Relaxed structures: P213 RhSi(100) on P42/mnm MgF2(100)

2 cells of RhSi(100) on 3 of MgF2(100), with [010] along [010]; the film is strained by −1.9% and −2.9% in the plane and +3.6% along its normal. The learned potential PET-MAD placed the film on the substrate, for up to three pairs of terminations. DFT then relaxed up to 6 Å on each side of the interface, with the rest of the substrate held and the rest of the film rigid, and the same atoms of each slab alone.

The interface (48 F, 24 Mg, 20 Rh and 20 Si atoms), relaxed in r2SCAN+rVV10:
112
Lattice="0 4.5863 0 -9.08 0 0 0 0 44.8" pbc="T T F"
F -6.054 1.638 7.07
F -3.028 1.638 7.07
F -0.001 1.638 7.07
Mg -7.567 2.237 8.052
Mg -4.541 2.237 8.052
Mg -1.514 2.237 8.052
F -6.054 3.308 8.899
F -3.027 3.308 8.899
F 0 3.308 8.899
F -7.567 0.953 9.511
F -4.541 0.953 9.511
F -1.514 0.953 9.511
Mg -6.054 0.003 10.389
Mg -3.027 0.003 10.389
Mg -0.001 0.003 10.389
F -7.567 3.659 11.278
F -4.54 3.659 11.278
F -1.514 3.659 11.278
F -6.053 1.375 11.799
F -3.027 1.375 11.799
F 0 1.375 11.799
Mg -7.567 2.293 12.699
Mg -4.54 2.293 12.699
Mg -1.513 2.293 12.699
F -6.053 3.198 13.604
F -3.027 3.198 13.604
F 0 3.198 13.604
F -7.567 0.905 14.088
F -4.54 0.905 14.088
F -1.513 0.905 14.088
Mg -6.053 0 14.992
Mg -3.027 0 14.992
Mg 0 0 14.992
F -7.567 3.682 15.897
F -4.54 3.682 15.897
F -1.513 3.682 15.897
F -6.053 1.388 16.381
F -3.027 1.388 16.381
F 0 1.388 16.381
Mg -7.567 2.293 17.286
Mg -4.54 2.293 17.286
Mg -1.513 2.293 17.286
F -6.053 3.198 18.191
F -3.027 3.198 18.191
F 0 3.198 18.191
F -7.567 0.905 18.674
F -4.54 0.905 18.674
F -1.513 0.905 18.674
Mg -6.053 0 19.579
Mg -3.027 0 19.579
Mg 0 0 19.579
F -7.568 3.653 20.452
F -4.537 3.651 20.454
F -1.515 3.651 20.457
F -6.053 1.354 21.024
F -3.026 1.353 21.025
F -0.001 1.356 21.022
Mg -7.569 2.319 21.895
Mg -4.538 2.31 21.896
Mg -1.513 2.306 21.901
F -6.047 3.3 22.7
F -3.025 3.286 22.731
F -0.009 3.296 22.717
F -1.515 1.044 23.426
F -7.571 1.063 23.405
F -4.534 1.054 23.422
Mg -9.069 4.55 24.212
Mg -3.025 4.545 24.216
Mg -6.066 4.562 24.181
F -7.551 3.757 25.028
F -4.561 3.766 25.056
F -1.508 3.771 25.091
Rh -0.721 3.648 27.439
Si -9.002 1.394 27.511
Rh -5.214 3.681 27.47
Si -4.463 1.423 27.564
Si -7.53 3.629 28.223
Si -2.982 3.622 28.312
Rh -6.732 1.369 28.357
Rh -2.2 1.358 28.355
Rh -8.976 0.465 29.795
Rh -4.437 0.481 29.831
Si -5.312 2.808 29.784
Si -0.759 2.792 29.767
Si -6.72 0.495 30.701
Si -2.164 0.498 30.704
Rh -7.593 2.76 30.71
Rh -3.041 2.764 30.719
Si -8.982 1.323 32.212
Si -4.444 1.323 32.218
Rh -5.313 3.641 32.189
Rh -0.769 3.645 32.185
Rh -6.703 1.353 33.115
Rh -2.163 1.353 33.115
Si -7.574 3.612 33.095
Si -3.034 3.612 33.095
Rh -8.982 0.446 34.569
Rh -4.442 0.446 34.569
Si -5.305 2.768 34.608
Si -0.765 2.768 34.608
Si -6.72 0.477 35.51
Si -2.18 0.477 35.51
Rh -7.579 2.744 35.457
Rh -3.039 2.744 35.457
Rh -5.278 3.64 36.93
Rh -0.738 3.64 36.93
Si -8.992 1.311 37.074
Si -4.452 1.311 37.074
Rh -6.753 1.364 37.783
Rh -2.213 1.364 37.783
Si -7.556 3.676 37.806
Si -3.016 3.676 37.806

The strained slab of P213 RhSi(100) alone (20 Rh and 20 Si atoms), relaxed in r2SCAN+rVV10:
40
Lattice="0 4.5863 0 -9.08 0 0 0 0 24" pbc="T T F"
Rh -5.247 3.734 6.819
Rh -0.707 3.734 6.819
Si -9.006 1.474 6.863
Si -4.466 1.474 6.863
Si -7.534 3.696 7.562
Si -2.994 3.696 7.562
Rh -6.733 1.435 7.706
Rh -2.193 1.435 7.706
Si -5.301 2.863 9.126
Si -0.761 2.863 9.126
Rh -8.967 0.538 9.161
Rh -4.427 0.538 9.161
Si -6.705 0.559 10.038
Si -2.165 0.559 10.038
Rh -7.584 2.826 10.06
Rh -3.044 2.826 10.06
Rh -5.306 3.709 11.533
Rh -0.766 3.709 11.533
Si -8.977 1.388 11.553
Si -4.437 1.388 11.553
Si -7.568 3.68 12.435
Si -3.028 3.68 12.435
Rh -6.697 1.421 12.455
Rh -2.157 1.421 12.455
Rh -8.976 0.514 13.909
Rh -4.436 0.514 13.909
Si -5.299 2.837 13.948
Si -0.759 2.837 13.948
Rh -7.573 2.813 14.797
Rh -3.033 2.813 14.797
Si -6.714 0.545 14.85
Si -2.174 0.545 14.85
Rh -5.272 3.708 16.27
Rh -0.732 3.708 16.27
Si -8.986 1.379 16.415
Si -4.446 1.379 16.415
Rh -6.747 1.432 17.124
Rh -2.207 1.432 17.124
Si -7.55 3.745 17.147
Si -3.01 3.745 17.147
